Relaxed structures: amorphous SiO2/HfO2 with an oxide layer of 75% Ba and 25% Zr

Each slab has the added oxide between SiO2 below and HfO2 above. Learned potentials melted, quenched and relaxed it. DFT then relaxed only its middle, for up to 12 steps.

A slab (Ba6Hf24O106Si24Zr2), relaxed in r2SCAN:
162
Lattice="10.5 0 0 0 10.5 0 0 0 29" pbc="T T F"
O 7.79 6.24 5.044
O 10.41 6.859 5.034
O 4.939 6.402 5.096
O 6.233 4.165 5.269
O 9.533 4.225 5.374
O 2.525 7.428 5.419
O 0.733 9.463 5.405
O 2.498 0.951 5.584
Si 6.339 5.727 5.599
Si 9.263 5.832 5.627
O 10.414 1.648 5.69
O 7.831 2.153 5.666
O 5.089 1.95 5.828
Si 0.988 7.881 5.754
Si 1.001 0.464 6.032
Si 6.422 2.822 6.137
Si 9.294 2.764 6.1
Si 3.802 6.824 6.211
Si 3.625 1.691 6.496
O 2.949 3.075 6.982
O 3.467 5.588 7.244
O 6.349 5.993 7.206
O 4.55 7.909 7.176
O 9.305 6.053 7.251
O 0.857 7.606 7.357
O 0.977 0.293 7.638
O 1.061 4.887 7.593
O 3.947 0.714 7.729
O 9.174 3.035 7.723
O 6.599 3.22 7.723
O 7.126 8.416 7.681
Si 2.572 4.368 7.856
Si 5.906 7.375 7.911
Si 0.24 6.236 7.987
O 9.079 9.995 8.369
O 6.504 0.295 8.474
Si 7.905 3.385 8.701
Si 7.565 9.588 8.7
Si 10.492 0.042 8.876
Si 4.908 0.32 9.002
O 2.692 3.956 9.415
O 8.489 4.74 9.354
O 0.226 6.388 9.563
O 5.914 7.14 9.564
O 4.38 9.396 9.642
O 10.343 1.41 9.755
O 0.521 9.427 9.888
O 7.62 2.456 9.98
O 4.839 1.419 10.207
O 2.405 7.445 10.18
O 7.388 9.223 10.273
O 8.327 6.907 10.64
Si 6.94 7.722 10.739
Si 8.885 5.42 10.764
Si 3.505 8.513 10.762
Si 2.461 3.868 11.018
Si 1.13 6.566 10.955
Si 0.029 1.698 11.324
Si 1.023 9.412 11.417
O 1.258 2.777 11.477
Si 7.751 2.91 11.523
O 2.595 9.691 11.491
O 2.124 5.348 11.555
Si 4.782 1.976 11.738
O 3.825 3.317 11.697
O 10.237 5.542 11.655
O 7.921 4.499 11.787
O 4.303 7.781 11.917
O 9.133 2.179 12.039
O 0.656 7.895 11.967
O 0.372 0.282 12.11
O 6.369 2.422 12.214
O 6.757 7.766 12.334
O 4.366 1.036 12.92
Ba 8.976 6.87 13.629
Zr 5.185 7.049 13.651
Ba 6.789 10.451 13.654
Ba 1.985 1.581 14.182
O 4.074 5.533 14.16
O 6.738 6.155 14.618
O 9.05 9.255 14.582
O 5.054 8.744 14.775
Ba 1.831 5.894 15.088
O 1.726 9.411 15.076
O 0.668 3.616 15.346
Ba 5.667 3.772 15.342
O 7.07 1.451 15.681
O 3.856 1.092 15.908
Hf 3.521 9.509 15.937
Hf 10.316 9.419 15.99
O 0.086 0.931 16.166
O 10.172 7.263 16.194
O 3.385 7.606 16.614
Ba 7.214 7.435 16.768
Zr 0.112 2.721 16.963
O 8.623 9.842 17.438
Hf 7.183 0.976 17.5
O 2.165 2.751 17.532
O 9.49 4.766 17.576
O 5.035 5.035 17.62
O 5.373 10.204 17.649
O 2.535 10.264 17.654
Hf 3.731 1.438 17.943
O 1.9 5.619 17.955
O 5.682 2.341 18.099
O 8.528 2.338 18.145
Hf 10.449 6.512 18.107
Hf 3.838 6.599 18.245
O 0.535 8.495 18.38
O 5.659 7.511 18.666
O 8.79 7.378 18.936
O 0.303 2.882 19.215
Hf 1.973 3.978 19.319
Hf 5.335 3.983 19.313
Hf 9.085 9.284 19.347
Hf 9.026 3.911 19.359
Hf 5.272 9.254 19.433
Hf 1.934 9.523 19.399
O 3.632 2.813 19.543
O 3.372 8.126 19.508
O 7.194 10.197 19.744
O 3.728 0.174 19.849
O 7.178 4.721 19.783
O 3.729 5.296 19.902
O 0.132 5.353 19.898
O 0.162 10.463 19.94
O 1.934 4.043 21.529
O 5.432 4.042 21.529
O 8.933 4.043 21.53
O 1.931 9.293 21.53
O 5.433 9.293 21.532
O 8.933 9.293 21.532
O 1.934 1.318 21.725
O 5.435 1.317 21.724
O 8.932 1.317 21.729
O 1.936 6.568 21.722
O 5.432 6.568 21.725
O 8.934 6.566 21.728
Hf 0.183 0.203 22.016
Hf 3.683 0.205 22.014
Hf 7.183 0.204 22.018
Hf 0.184 5.454 22.013
Hf 3.684 5.454 22.014
Hf 7.182 5.455 22.013
Hf 1.935 2.79 23.112
Hf 5.434 2.789 23.112
Hf 8.933 2.789 23.113
Hf 1.935 8.038 23.112
Hf 5.433 8.039 23.114
Hf 8.934 8.039 23.114
O 0.184 1.641 23.539
O 3.685 1.642 23.538
O 7.182 1.641 23.543
O 0.184 4.08 23.483
O 3.683 4.082 23.485
O 7.179 4.081 23.484
O 0.186 6.889 23.538
O 3.684 6.891 23.541
O 7.182 6.892 23.538
O 0.183 9.329 23.487
O 3.679 9.332 23.484
O 7.183 9.331 23.489

A slab (Ba6Hf24O106Si24Zr2), relaxed in r2SCAN:
162
Lattice="10.5 0 0 0 10.5 0 0 0 30" pbc="T T F"
O 7.074 5.351 5.44
O 8.519 3.264 5.511
O 4.987 6.878 5.6
O 9.658 9.838 5.632
O 0.181 1.954 5.779
O 0.359 4.674 5.792
O 10.15 7.222 5.803
O 5.812 2.971 5.878
O 3.707 4.437 5.915
O 2.232 6.563 5.87
O 7.643 7.976 5.881
Si 7.146 3.866 6.109
Si 6.57 6.749 6.09
Si 9.993 3.36 6.203
Si 3.713 6.039 6.263
Si 9.18 8.419 6.307
Si 0.029 0.477 6.431
Si 0.732 6.16 6.371
O 3.584 1.677 6.523
Si 4.358 3.107 6.612
O 1.559 10.446 6.639
Si 2.772 0.63 7.482
O 7.267 3.893 7.733
O 6.54 6.491 7.679
O 9.819 3.483 7.814
O 9.779 0.637 7.876
O 3.912 6.239 7.867
O 9.44 8.628 7.926
O 0.684 6.24 8.001
O 3.672 9.899 8.083
O 4.418 3.445 8.182
O 2.139 1.494 8.71
Si 8.556 4.02 8.688
Si 5.299 6.483 8.691
O 8.817 5.601 9.011
Si 9.726 9.904 8.952
O 5.191 7.993 9.329
Si 10.424 5.966 9.459
Si 4.051 9.155 9.497
Si 4.315 3.837 9.71
O 0.633 9.724 9.699
O 5.136 5.27 9.844
O 8.366 2.916 9.856
O 8.796 0.178 10.058
Si 1.88 2.245 10.085
O 2.703 3.694 10.088
O 2.78 8.412 10.16
O 0.197 7.343 10.306
Si 9.198 1.704 10.528
O 0.317 2.087 10.493
O 0.298 4.804 10.471
O 4.624 10.368 10.458
O 4.988 2.618 10.584
Si 1.229 8.552 10.688
Si 4.313 1.269 11.21
O 2.681 1.449 11.281
O 8.828 1.792 12.072
O 1.25 8.874 12.248
O 4.762 1.153 12.748
Ba 0.392 3.858 12.768
Si 8.342 1.534 13.608
O 6.918 2.355 13.752
O 5.411 8.423 13.898
O 8.1 10.457 13.882
Si 5.425 1.852 14.078
Ba 3.254 9.622 14.101
Ba 10.16 8.755 14.279
O 9.509 2.269 14.407
O 4.573 3.21 14.489
O 2.189 4.598 14.734
O 5.357 0.644 15.133
Zr 6.681 9.293 15.073
Ba 5.581 5.951 15.186
Si 3.126 3.393 15.326
O 8.032 7.651 15.306
O 2.451 1.954 15.371
O 0.075 6.557 16.112
O 3.348 6.802 16.297
O 0.691 9.595 16.508
Ba 10.439 1.709 16.644
Hf 1.742 5.59 16.57
O 5.723 8.28 16.563
O 7.62 10.445 16.63
O 3.588 4.039 16.796
O 3.269 9.631 16.848
Zr 8.739 6.72 17.009
O 7.359 5.328 17.167
O 0.8 3.998 17.285
Ba 4.111 1.427 17.448
O 7.38 2.586 17.405
Si 1.811 9.581 17.637
Hf 4.202 7.96 17.716
Si 7.495 1.049 17.756
O 1.77 0.459 18.533
O 2.132 8.269 18.55
O 4.937 6.187 18.624
O 8.602 7.994 18.565
O 6.213 0.627 18.738
O 8.72 0.546 18.78
O 9.381 5.544 18.822
O 2.069 5.691 18.777
Hf 7.637 4.132 18.888
O 9.38 3.049 18.952
Hf 3.873 4.515 19.068
O 5.406 3.242 19.25
O 5.567 8.611 19.192
Hf 0.56 4.16 19.312
O 2.483 3.044 19.372
Hf 7.366 9.344 19.411
Hf 1.956 1.32 20.426
Hf 9.12 6.849 20.428
Hf 1.923 7.094 20.409
Hf 9.244 1.613 20.504
Hf 5.825 1.653 20.519
O 7.257 5.461 20.535
Hf 5.489 6.986 20.506
O 0.199 8.008 20.538
O 7.519 2.755 20.585
O 3.925 0.806 20.709
O 0.458 2.716 20.773
O 3.707 7.877 20.765
O 0.299 0.232 20.937
O 3.966 5.263 20.9
O 0.407 5.479 20.912
O 7.406 7.998 20.877
O 7.357 0.211 20.974
O 2.104 1.341 22.568
O 5.61 1.338 22.567
O 9.107 1.341 22.571
O 2.104 6.592 22.569
O 5.609 6.588 22.565
O 9.11 6.589 22.565
O 2.108 4.062 22.764
O 5.608 4.061 22.758
O 9.108 4.061 22.766
O 2.107 9.314 22.767
O 5.609 9.31 22.761
O 9.107 9.312 22.761
Hf 3.858 5.176 23.049
Hf 7.358 5.175 23.047
Hf 3.858 10.426 23.05
Hf 0.358 5.178 23.053
Hf 0.356 10.428 23.053
Hf 7.358 10.428 23.052
Hf 2.108 2.59 24.153
Hf 5.607 2.59 24.151
Hf 9.107 2.59 24.157
Hf 2.107 7.84 24.154
Hf 5.608 7.838 24.151
Hf 9.107 7.839 24.151
O 0.357 1.295 24.528
O 3.857 1.293 24.522
O 7.358 1.295 24.527
O 0.355 6.545 24.528
O 3.859 6.543 24.523
O 7.359 6.544 24.52
O 0.358 3.738 24.581
O 3.859 3.735 24.576
O 7.354 3.738 24.578
O 0.355 8.988 24.579
O 3.858 8.985 24.577
O 7.356 8.986 24.578

A slab (Ba6Hf24O106Si24Zr2), relaxed in r2SCAN:
162
Lattice="10.5 0 0 0 10.5 0 0 0 29" pbc="T T F"
O 1.726 0.815 5.219
O 8.563 4.352 5.272
O 9.904 9.843 5.34
O 4.494 1.259 5.418
O 8.873 7.211 5.352
O 7.326 1.817 5.543
O 9.898 2.016 5.577
O 2.766 3.223 5.6
O 5.592 3.574 5.824
Si 0.227 0.651 5.881
Si 2.967 1.622 5.911
Si 8.208 5.837 5.928
O 6.58 5.995 5.881
Si 8.563 2.838 5.958
Si 5.797 2.002 6.086
O 1.761 5.754 6.105
Si 9.53 8.482 6.168
Si 2.728 4.519 6.554
Si 5.654 4.928 6.689
O 0.451 7.987 6.722
O 4.114 5.325 6.815
Si 1.43 6.865 7.256
O 8.553 8.902 7.381
O 0.432 0.506 7.497
O 2.876 1.287 7.505
O 8.64 5.703 7.499
O 8.455 3.114 7.572
O 5.712 1.647 7.657
O 2.737 7.598 7.886
O 2.188 3.916 7.969
O 6.353 4.644 8.136
Si 7.969 4.474 8.346
Si 1.719 0.686 8.48
O 0.811 6.047 8.508
O 6.681 10.021 8.799
Si 8.082 9.222 8.878
Si 5.966 0.984 9.101
O 2.087 9.751 9.078
Si 1.683 4.851 9.195
Si 2.542 8.237 9.419
O 9.157 10.201 9.613
O 1.613 1.616 9.807
O 7.987 7.855 9.768
O 4.63 0.518 9.914
O 8.411 4.509 9.871
O 3.044 5.227 9.96
O 4.007 8.258 10.103
O 6.561 2.124 10.152
O 0.584 4.23 10.199
O 1.58 7.6 10.562
Si 9.687 4.708 10.828
Si 9.612 10.187 11.146
Si 1.646 0.981 11.295
O 9.674 6.285 11.313
Si 8.402 7.444 11.302
O 4.601 3.652 11.352
Si 3.791 5.068 11.402
O 0.696 10.184 11.358
Si 4.604 0.205 11.497
Si 5.961 2.743 11.608
O 4.857 6.309 11.568
Si 4.385 7.869 11.636
O 3.039 0.447 11.931
O 9.061 1.015 11.917
O 9.118 8.832 11.87
O 5.214 9.277 12.009
O 9.507 3.733 12.098
O 5.402 1.336 12.34
O 0.984 2.063 12.293
O 7.335 6.985 12.329
O 2.632 5.212 12.531
Zr 1.38 7.027 12.587
Si 9.855 2.247 12.675
O 6.859 3.414 12.708
O 3.264 7.898 12.809
Ba 8.233 5.32 14.014
O 0.929 8.384 13.961
O 0.358 5.915 14.076
O 9.751 2.201 14.231
Ba 8.696 9.882 14.459
Ba 1.546 3.452 14.649
Ba 2.885 9.944 14.733
Ba 5.74 2.547 15.158
O 7.236 8.061 15.537
Ba 5.029 6.831 15.72
Zr 0.761 7.124 15.746
O 7.535 1.084 15.911
O 6.796 4.743 15.985
O 2.208 5.295 16.036
O 3.047 1.643 16.059
O 2.534 7.98 16.118
O 9.847 8.478 16.293
Hf 8.07 8.053 17.306
O 9.077 6.152 17.431
O 4.426 9.275 17.465
O 6.315 2.828 17.741
O 1.122 3.092 17.691
O 8.872 3.119 17.727
Hf 7.746 1.336 17.817
Hf 7.583 4.73 17.833
O 6.574 6.66 17.846
Hf 2.293 4.905 17.947
O 1.136 6.715 17.886
O 1.64 10.107 17.898
Hf 2.533 1.54 17.972
O 7.16 9.839 17.957
O 3.776 6.304 18.187
Hf 2.754 8.291 18.194
O 3.599 3.434 18.439
O 9.438 1.021 18.958
O 4.147 1.026 19.087
O 9.402 8.367 19.068
Hf 10.283 3.037 19.245
Hf 5.455 9.844 19.168
Hf 10.214 6.483 19.325
Hf 5.227 2.78 19.388
Hf 5.345 6.699 19.429
Hf 0.171 9.967 19.355
O 6.227 4.722 19.643
O 9.124 4.781 19.589
O 1.203 4.807 19.733
O 4.087 8.331 19.739
O 6.601 1.228 19.766
O 1.297 1.382 19.795
O 1.375 8.297 19.844
O 6.602 8.224 19.889
O 0.125 3.01 21.448
O 0.123 6.512 21.45
O 0.123 10.01 21.449
O 5.375 3.01 21.454
O 5.373 6.513 21.455
O 5.372 10.011 21.455
O 2.654 3.011 21.648
O 2.652 6.511 21.648
O 2.651 10.011 21.649
O 7.902 3.012 21.652
O 7.9 6.514 21.652
O 7.9 10.012 21.652
Hf 1.54 1.262 21.932
Hf 6.789 1.262 21.94
Hf 1.541 4.759 21.933
Hf 6.79 4.762 21.938
Hf 1.539 8.261 21.933
Hf 6.787 8.262 21.942
Hf 4.126 3.01 23.038
Hf 9.378 3.011 23.036
Hf 4.123 6.51 23.039
Hf 9.376 6.512 23.036
Hf 4.123 10.011 23.039
Hf 9.376 10.011 23.036
O 0.171 1.262 23.404
O 5.42 1.261 23.412
O 0.172 4.759 23.404
O 5.42 4.76 23.409
O 0.171 8.262 23.407
O 5.419 8.261 23.414
O 2.978 1.262 23.462
O 8.231 1.262 23.465
O 2.979 4.761 23.463
O 8.232 4.764 23.464
O 2.978 8.261 23.461
O 8.231 8.263 23.465

A slab (Ba6Hf24O106Si24Zr2), relaxed in r2SCAN:
162
Lattice="10.5 0 0 0 10.5 0 0 0 29" pbc="T T F"
O 0.976 9.902 5.049
O 9.453 1.031 5.057
O 2.692 1.472 5.069
O 3.424 9.337 5.242
O 3.265 4.152 5.292
O 4.354 6.725 5.315
O 9.105 8.671 5.256
O 8.498 3.562 5.438
Si 9.963 10.041 5.568
O 0.69 3.065 5.687
O 5.934 4.643 5.727
Si 2.359 10.477 5.664
Si 2.338 2.895 5.819
O 8.193 6.123 5.782
Si 9.647 2.476 5.852
Si 4.397 5.188 5.93
Si 4.208 8.184 6.062
Si 7.524 4.675 6.167
O 5.645 8.907 6.34
Si 8.807 7.499 6.389
O 9.979 10.101 7.19
O 2.252 0.192 7.296
O 10.143 7.243 7.252
O 9.347 2.107 7.415
O 2.799 2.696 7.376
O 3.351 7.867 7.415
O 7.481 0.161 7.542
O 3.961 5.355 7.498
O 7.769 8.031 7.496
Si 6.704 9.219 7.526
O 7.533 4.379 7.753
Si 9.003 0.622 7.972
Si 2.952 1.328 8.241
Si 3.072 6.487 8.25
O 9.867 4.816 8.443
O 1.5 6.109 8.384
O 4.458 0.77 8.504
Si 10.453 6.315 8.569
Si 8.428 4.329 9.032
O 5.982 9.229 9.017
O 9.31 0.327 9.522
O 2.313 1.615 9.642
O 8.527 2.902 9.743
Si 5.05 10.409 9.703
O 3.561 6.573 9.789
O 7.943 5.441 10.133
O 10.141 6.705 10.146
Ba 3.182 3.755 10.21
O 3.826 9.652 10.409
O 5.95 0.737 10.79
O 5.528 3.424 10.823
O 1.073 10.024 10.786
Si 10.074 0.136 10.982
Si 9.194 5.768 11.142
Si 9.033 2.8 11.29
Si 3.5 6.894 11.42
Si 2.522 9.69 11.411
O 10.204 1.723 11.534
Si 6.099 2.204 11.633
O 9.732 4.274 11.579
Ba 7.04 8.583 11.741
O 2.473 8.089 11.792
O 2.662 5.569 12.045
O 4.955 6.88 12.016
O 9.19 9.823 11.988
O 7.684 2.416 12.102
O 8.668 6.519 12.457
O 2.892 0.052 12.703
O 5.268 2.074 13.03
Si 1.968 5.518 13.542
O 0.434 6.01 13.479
O 5.84 9.566 13.657
Ba 5.258 5.063 13.838
Zr 4.564 0.411 13.941
Si 9.412 6.417 13.996
O 2.187 4.072 14.226
O 2.829 6.42 14.576
O 9.401 7.855 14.644
Ba 0.816 1.89 14.808
O 8.686 5.212 14.782
Ba 1.46 8.63 15.215
O 2.976 0.523 15.3
O 6.454 6.601 15.73
O 5.645 0.795 15.822
Ba 7.954 9.619 15.808
O 6.448 3.377 15.918
Hf 2.241 5.12 16.307
O 10.448 0.014 16.429
Hf 7.499 4.975 16.468
O 0.918 6.517 16.626
O 4.116 8.832 16.577
O 1.04 3.559 16.658
Si 6.079 2.059 16.816
O 4.161 5.412 16.89
Hf 3.866 0.311 17.093
Zr 5.339 7.414 17.225
O 4.677 2.154 17.621
O 7.324 1.564 17.704
O 8.848 4.413 17.742
O 2.206 1.274 17.936
O 6.752 8.629 17.893
O 6.373 5.413 18.224
O 1.517 8.778 18.162
Hf 0.486 0.122 18.337
O 2.183 5.104 18.432
Hf 0.483 3.648 18.593
Hf 0.567 6.852 18.603
O 9.181 7.394 18.691
O 9.985 1.946 18.855
Hf 4.202 5.141 18.955
O 4.262 7.214 19.075
O 4.103 10.356 19.104
O 9.238 10.106 19.189
Hf 8.12 1.498 19.582
Hf 8.122 5.237 19.599
O 10.218 5.207 19.575
Hf 7.844 8.673 19.599
Hf 3.254 1.797 19.74
Hf 2.95 8.751 19.722
O 4.364 3.435 19.851
O 1.682 3.027 20.071
O 7.449 3.391 20.084
O 7.092 6.884 20.236
O 1.696 7.18 20.194
O 1.747 10.447 20.182
O 6.944 10.463 20.186
O 3.027 1.668 21.806
O 8.278 1.667 21.808
O 3.027 5.161 21.804
O 8.276 5.164 21.809
O 3.025 8.666 21.802
O 8.274 8.665 21.807
O 0.499 1.67 22.003
O 5.749 1.662 21.996
O 0.497 5.165 22
O 5.748 5.159 22.001
O 0.497 8.666 22.002
O 5.747 8.661 21.998
Hf 1.616 3.418 22.29
Hf 6.866 3.412 22.289
Hf 1.611 6.915 22.286
Hf 6.862 6.911 22.29
Hf 1.613 10.418 22.288
Hf 6.864 10.413 22.289
Hf 4.281 1.661 23.39
Hf 9.53 1.667 23.393
Hf 4.278 5.159 23.39
Hf 9.529 5.164 23.393
Hf 4.276 8.661 23.387
Hf 9.526 8.664 23.392
O 0.178 3.418 23.819
O 2.986 3.416 23.766
O 5.428 3.408 23.815
O 8.235 3.415 23.766
O 0.174 6.914 23.815
O 2.982 6.916 23.757
O 5.423 6.91 23.814
O 8.231 6.918 23.764
O 0.174 10.417 23.814
O 2.983 10.413 23.761
O 5.425 10.412 23.811
O 8.232 10.415 23.764

A slab (Ba6Hf24O106Si24Zr2), relaxed in r2SCAN:
162
Lattice="10.5 0 0 0 10.5 0 0 0 30" pbc="T T F"
O 9.097 1.572 5.416
O 8.231 4.339 5.505
O 7.171 6.848 5.506
O 8.261 9.441 5.562
O 0.413 10.182 5.806
Si 9.341 0.075 6.067
Si 8.939 3.014 6.208
O 5.529 4.785 6.177
Si 7.1 5.345 6.187
Si 7.196 8.347 6.194
O 5.653 8.899 6.212
O 3.192 10.084 6.157
O 5.599 0.946 6.39
O 2.897 3.779 6.629
O 10.487 3.394 6.719
Si 4.717 10.113 6.777
Si 1.708 10.411 6.789
O 1.726 1.472 7.228
O 7.702 2.66 7.232
Si 4.393 4.19 7.235
Si 1.526 3.075 7.293
Si 6.295 1.896 7.529
O 9.164 0.213 7.685
O 7.541 5.536 7.746
O 7.702 8.119 7.724
O 5.116 2.912 7.931
O 1.435 9.415 8.045
O 4.487 10.1 8.386
O 4.138 5.215 8.468
O 6.744 0.899 8.72
Si 7.386 6.855 8.69
O 1.603 3.578 8.826
O 9.932 4.963 8.841
Si 8.28 0.438 9.005
O 5.848 6.997 9.189
O 0.42 7.558 9.183
Si 1.44 8.759 9.53
Si 10.038 6.351 9.733
O 9.178 1.479 9.8
Si 0.516 4.233 9.83
Si 4.914 5.797 9.764
O 3.03 8.512 9.775
O 8.488 6.811 9.894
Si 4.205 9.604 9.88
O 8.024 9.721 10.092
O 6.058 4.843 10.408
O 5.495 8.93 10.538
O 0.588 5.595 10.783
O 3.932 0.386 10.872
O 0.181 3.097 10.916
O 3.816 6.124 10.877
O 5.513 2.448 11.022
O 0.985 9.409 10.969
O 8.075 3.334 11.113
Si 9.289 2.262 11.205
Si 6.867 9.427 11.18
Si 6.523 3.648 11.351
Si 5.029 1.151 11.849
O 6.394 0.231 12.067
O 7.378 8.301 12.225
Si 3.566 6.609 12.427
O 9.537 1.43 12.514
O 2.678 7.967 12.46
Si 1.334 8.911 12.558
Ba 1.748 1.987 12.77
O 6.433 3.996 12.942
O 5.074 7.083 12.926
O 4.347 1.545 13.228
O 0.119 8.145 13.274
O 2.981 5.503 13.387
Si 6.526 7.528 13.406
O 1.733 10.13 13.548
O 9.102 4.18 13.872
O 7.408 6.208 13.854
Si 7.546 4.577 13.979
Ba 8.907 10.045 14.128
O 6.511 8.502 14.674
O 1.437 3.257 15.037
Ba 4.772 10.449 15.131
Ba 4.065 4.113 15.157
O 7.111 0.924 15.299
Zr 10.247 3.915 15.53
O 7.049 4.098 15.455
Ba 1.14 7.693 15.572
Zr 7.121 2.324 16.542
O 10.18 5.688 16.505
Ba 7.427 6.888 16.482
O 4.994 2.106 16.602
O 9.585 8.95 16.635
O 4.945 5.898 16.746
O 9.272 2.708 16.79
O 8.571 0.729 18.346
O 6.445 3.309 18.32
O 3.377 0.404 18.379
O 0.884 3.954 18.433
O 0.685 7.618 18.424
O 3.388 7.731 18.396
O 5.914 0.395 18.511
O 0.61 0.603 18.466
O 5.941 7.778 18.518
Hf 9.869 9.463 18.488
Hf 4.627 2.174 18.625
O 3.771 4.069 18.554
Hf 10.213 5.746 18.583
Hf 4.582 6.021 18.602
Hf 9.857 2.337 18.834
O 8.578 6.887 18.879
Hf 4.55 9.347 18.994
O 8.892 4.279 19.082
O 8.389 9.282 19.948
Hf 1.969 0.542 19.994
Hf 7.289 0.53 19.981
Hf 2.185 4.021 19.986
Hf 1.969 7.613 20.011
O 3.151 2.222 20.147
Hf 7.217 3.829 20.055
Hf 7.203 7.635 20.053
O 6.134 5.708 20.242
O 3.118 5.884 20.157
O 8.442 2.196 20.354
O 0.609 5.819 20.441
O 0.619 9.308 20.424
O 3.162 9.318 20.419
O 5.844 2.225 20.482
O 0.655 2.284 20.477
O 5.897 9.308 20.557
O 1.789 0.522 22.137
O 7.041 0.53 22.143
O 1.791 4.026 22.138
O 7.041 4.02 22.143
O 1.79 7.524 22.142
O 7.04 7.524 22.142
O 4.513 0.525 22.332
O 9.762 0.524 22.332
O 4.513 4.023 22.336
O 9.763 4.025 22.334
O 4.514 7.524 22.337
O 9.762 7.525 22.336
Hf 0.377 2.275 22.618
Hf 5.63 2.274 22.628
Hf 0.378 5.775 22.624
Hf 5.627 5.773 22.626
Hf 0.378 9.274 22.622
Hf 5.628 9.276 22.624
Hf 3.041 0.523 23.722
Hf 8.293 0.524 23.727
Hf 3.041 4.022 23.724
Hf 8.293 4.023 23.727
Hf 3.042 7.523 23.726
Hf 8.292 7.524 23.726
O 1.747 2.275 24.092
O 6.998 2.277 24.106
O 9.441 2.273 24.147
O 1.747 5.774 24.099
O 6.998 5.775 24.099
O 9.439 5.774 24.15
O 1.747 9.278 24.097
O 4.188 9.274 24.148
O 6.998 9.278 24.097
O 4.188 2.272 24.151
O 4.189 5.772 24.15
O 9.439 9.274 24.15

A slab (Ba6Hf24O106Si24Zr2), relaxed in r2SCAN:
162
Lattice="10.5 0 0 0 10.5 0 0 0 30" pbc="T T F"
O 8.393 4.509 5.426
O 8.244 7.063 5.416
O 7.973 9.884 5.5
O 0.347 5.81 5.637
O 7.394 2.097 5.768
O 5.726 4.216 5.901
O 3.001 4.612 5.93
Si 9.213 5.822 5.952
O 9.852 1.128 6.104
Si 7.237 3.66 6.205
Si 8.248 0.815 6.277
O 0.649 3.451 6.348
Si 8.273 8.459 6.257
Si 1.443 4.853 6.44
O 4.195 2.248 6.537
Si 4.308 3.884 6.624
O 9.821 8.393 6.694
Si 0.405 1.994 6.984
O 1.873 1.411 7.235
O 1.326 9.439 7.504
Si 3.43 1.327 7.625
O 9.158 5.789 7.579
O 7.431 8.527 7.673
O 3.8 10.243 7.729
O 7.784 0.582 7.83
O 7.485 3.846 7.817
O 1.698 5.361 7.971
Si 0.031 8.687 8.097
O 4.382 4.26 8.228
O 3.086 7.684 8.291
O 10.147 2.132 8.38
Si 2.68 9.255 8.352
Si 8.338 4.94 8.675
Si 7.905 9.722 8.711
Si 1.965 6.646 8.91
O 0.535 7.417 8.967
O 9.495 9.501 9.041
O 3.798 1.893 9.097
Si 4.333 3.397 9.617
O 7.605 6.06 9.578
O 9.159 4.017 9.773
Si 9.986 2.597 9.91
O 2.363 9.669 9.903
O 6.946 9.641 9.981
O 5.908 3.255 10.227
O 1.941 6.427 10.549
O 3.517 4.254 10.634
O 9.225 1.424 10.752
O 0.844 2.903 10.752
Si 8.085 6.247 11.107
O 9.707 6.224 11.299
Si 1.823 9.712 11.438
Si 6.987 9.129 11.51
Si 0.717 6.89 11.614
O 0.69 8.539 11.62
Si 6.499 3.547 11.697
O 7.693 7.686 11.678
O 1.146 0.609 11.883
O 7.263 5.037 11.896
O 3.259 1.994 11.95
Si 1.653 2.187 12.011
O 5.513 8.83 12.07
Si 8.551 1.193 12.232
O 7.589 2.507 12.233
O 7.834 10.236 12.314
Ba 3.829 5.875 12.424
O 3.05 9.433 12.456
O 5.317 3.414 12.798
O 5.128 0.673 13.025
Si 4.359 2.115 13.141
O 1.083 6.36 13.058
Si 4.547 9.639 13.121
O 1.361 3.019 13.345
Ba 9.649 4.286 13.451
O 9.377 1.336 13.593
O 3.801 2.222 14.621
O 3.479 4.913 14.603
O 4.491 9.04 14.58
Ba 10.086 8.007 14.957
O 8.927 5.858 15.243
Zr 2.23 3.646 15.391
O 7.967 3.095 15.58
Hf 9.216 1.563 15.692
Ba 2.686 0.213 15.825
O 0.431 2.394 15.83
Ba 3.721 6.877 16.085
O 9.017 10.107 16.324
O 1.509 8.629 16.368
O 1.463 5.179 16.493
O 6.207 5.225 16.633
Hf 8.162 4.835 16.664
Ba 5.55 2.364 17.039
O 2.622 2.517 17.035
O 9.162 1.844 17.754
O 0.754 0.275 17.94
O 9.855 4.239 17.891
O 4.221 10.4 18.05
O 6.921 0.445 18.163
Hf 0.811 2.318 18.181
O 4.369 4.262 18.23
O 10.202 7.369 18.203
O 2.391 7.08 18.263
Zr 1.13 8.824 18.321
Hf 8.843 10.441 18.298
Hf 0.881 5.643 18.392
O 7.892 6.06 18.389
O 5.087 7.421 18.366
Hf 5.942 5.457 18.645
Hf 5.841 9.291 18.657
O 7.732 8.697 18.809
O 7.091 3.711 18.873
O 1.667 4.031 19.129
O 2.295 1.801 19.659
Hf 8.911 3.697 19.711
Hf 8.748 7.247 19.732
Hf 3.582 0.411 19.915
Hf 3.471 3.627 19.854
O 2.421 9.179 19.923
O 9.971 9.375 19.878
O 10.252 2.256 20.04
Hf 3.436 7.325 19.978
O 4.806 2.09 20.175
O 9.853 5.475 20.202
O 4.678 5.66 20.308
O 5.082 9.279 20.461
O 1.785 6.331 20.585
O 7.191 6.668 21.19
O 9.469 7.57 21.637
O 8.859 3.484 21.739
O 3.769 3.943 21.848
Hf 10.194 9.473 21.922
O 3.786 0.563 22.008
O 6.399 0.561 21.957
O 9.107 0.666 21.985
O 6.297 4.008 21.967
O 3.836 7.413 21.972
O 1.014 4.036 22.191
Hf 0.345 6.032 22.174
Hf 5.276 2.289 22.343
Hf 5.382 5.823 22.374
O 1.086 0.377 22.515
Hf 10.444 2.234 22.451
O 1.108 7.98 22.721
Hf 5.183 9.502 22.686
Hf 7.957 7.244 23.045
O 5.982 7.771 23.175
Hf 7.869 3.936 23.369
O 9.261 5.669 23.381
Hf 7.736 0.623 23.522
Hf 2.562 4.038 23.493
O 8.696 9.144 23.484
Hf 2.802 7.385 23.63
Hf 2.662 0.759 23.654
O 3.909 2.36 23.884
O 6.63 2.375 23.852
O 6.831 5.61 23.871
O 3.987 5.651 23.893
O 1.533 5.794 23.935
O 9.105 2.293 24.003
O 1.431 2.369 24.056
O 3.363 9.34 24.079
O 6.12 10.18 24.261
